Relaxed surfaces of Hg3Zr2 (I4/mmm)

Miller indices refer to the conventional cell with roughly a = 3.1 Å, c = 21.1 Å. A slab's termination, or an adsorbate's site, needn't be the most stable one. Unless it was free, the lattice is the bulk crystal's, which may come from another functional.

A (001) slab (6 Hg and 4 Zr atoms), relaxed in PBEsol:
10
Lattice="3.1364 0 0 0 3.1364 0 0 0 33.7507" pbc="T T F"
Hg 0 0 7.562
Zr 1.568 1.568 9.567
Hg 0 0 11.664
Zr 1.568 1.568 13.748
Hg 0 0 15.805
Hg 1.568 1.568 17.946
Zr 0 0 20.003
Hg 1.568 1.568 22.087
Zr 0 0 24.183
Hg 1.568 1.568 26.189
